Relaxed crystal structures

ThMn2GeC (Cmcm), relaxed in r2SCAN:
{"group": "Cmcm", "cell": {"a": 3.869, "b": 11.474, "c": 7.363}, "sites": [["Th", "4c", 0, 0.459, 0.25], ["Mn", "8f", 0, 0.1643, 0.0585], ["Ge", "4c", 0, 0.7349, 0.25], ["C", "4a", 0, 0, 0]]}

Th2Mn2Ge2C (C2/m), relaxed in r2SCAN:
{"group": "C2/m", "cell": {"a": 11.305, "b": 4.031, "c": 7.168, "beta": 125.65}, "sites": [["Th", "4i", 0.5559, 0, 0.2863], ["Mn", "4i", 0.1949, 0, 0.0765], ["Ge", "4i", 0.1611, 0, 0.6919], ["C", "2a", 0, 0, 0]]}

ThMn2GaC (Cmcm), relaxed in r2SCAN:
{"group": "Cmcm", "cell": {"a": 3.803, "b": 11.489, "c": 7.522}, "sites": [["Th", "4c", 0, 0.4577, 0.25], ["Mn", "8f", 0, 0.1654, 0.0552], ["Ga", "4c", 0, 0.7338, 0.25], ["C", "4a", 0, 0, 0]]}

ThMn2SnC (Cmcm), relaxed in r2SCAN:
{"group": "Cmcm", "cell": {"a": 3.959, "b": 12.264, "c": 7.561}, "sites": [["Th", "4c", 0, 0.4646, 0.25], ["Mn", "8f", 0, 0.1522, 0.0592], ["Sn", "4c", 0, 0.7401, 0.25], ["C", "4a", 0, 0, 0]]}

Th2Mn3C2As2 (I4/mmm), relaxed in r2SCAN:
{"group": "I4/mmm", "cell": {"a": 4.041, "c": 18.896}, "sites": [["Th", "4e", 0, 0, 0.4142], ["Mn", "2a", 0, 0, 0], ["Mn", "4d", 0, 0.5, 0.25], ["As", "4e", 0, 0, 0.1678], ["C", "4c", 0, 0.5, 0]]}

ThMnC (P42/mmc), relaxed in r2SCAN:
{"group": "P4_2/mmc", "cell": {"a": 3.895, "c": 7.172}, "sites": [["Th", "2e", 0, 0, 0.25], ["Mn", "2b", 0.5, 0.5, 0], ["C", "2c", 0, 0.5, 0]]}

Th4Mn6Ge4C3 (C2/m), relaxed in r2SCAN:
{"group": "C2/m", "cell": {"a": 11.402, "b": 3.923, "c": 13.889, "beta": 107.19}, "sites": [["Th", "4i", 0.5918, 0, 0.1378], ["Th", "4i", 0.598, 0, 0.404], ["Mn", "4i", 0.847, 0, 0.0332], ["Mn", "4i", 0.9204, 0, 0.2445], ["Mn", "4i", 0.2753, 0, 0.3095], ["Ge", "4i", 0.3152, 0, 0.1386], ["Ge", "4i", 0.8731, 0, 0.4139], ["C", "2a", 0, 0, 0], ["C", "4i", 0.0987, 0, 0.2778]]}

Th2Mn2Ge2C (P42/nmc), relaxed in r2SCAN:
{"group": "P4_2/nmc", "origin": 1, "cell": {"a": 3.969, "c": 18.116}, "sites": [["Th", "4d", 0, 0.5, 0.0791], ["Mn", "4c", 0, 0, 0.2499], ["Ge", "4d", 0, 0.5, 0.3379], ["C", "2a", 0, 0, 0]]}

Th4Mn6Ge4C3 (Pmmm), relaxed in r2SCAN:
{"group": "Pmmm", "cell": {"a": 4.133, "b": 4.015, "c": 18.236}, "sites": [["Th", "2t", 0.5, 0.5, 0.0898], ["Th", "2q", 0, 0, 0.4042], ["Mn", "1a", 0, 0, 0], ["Mn", "1h", 0.5, 0.5, 0.5], ["Mn", "2r", 0, 0.5, 0.2548], ["Mn", "2s", 0.5, 0, 0.2487], ["Ge", "2q", 0, 0, 0.1679], ["Ge", "2t", 0.5, 0.5, 0.3391], ["C", "1b", 0.5, 0, 0], ["C", "1e", 0, 0.5, 0], ["C", "1g", 0, 0.5, 0.5]]}

Th4Mn6Ge4C3 (C2/m), relaxed in r2SCAN:
{"group": "C2/m", "cell": {"a": 11.279, "b": 3.891, "c": 14.166, "beta": 98.47}, "sites": [["Th", "4i", 0.4834, 0, 0.1315], ["Th", "4i", 0.6184, 0, 0.3869], ["Mn", "4i", 0.1715, 0, 0.0308], ["Mn", "4i", 0.213, 0, 0.2333], ["Mn", "4i", 0.8873, 0, 0.2951], ["Ge", "4i", 0.7599, 0, 0.1312], ["Ge", "4i", 0.3418, 0, 0.3972], ["C", "2a", 0, 0, 0], ["C", "4i", 0.052, 0, 0.2681]]}

Th2Mn3Ge2C2 (I4/mmm), relaxed in r2SCAN:
{"group": "I4/mmm", "cell": {"a": 4.088, "c": 18.181}, "sites": [["Th", "4e", 0, 0, 0.4101], ["Mn", "2a", 0, 0, 0], ["Mn", "4d", 0, 0.5, 0.25], ["Ge", "4e", 0, 0, 0.1662], ["C", "4c", 0, 0.5, 0]]}
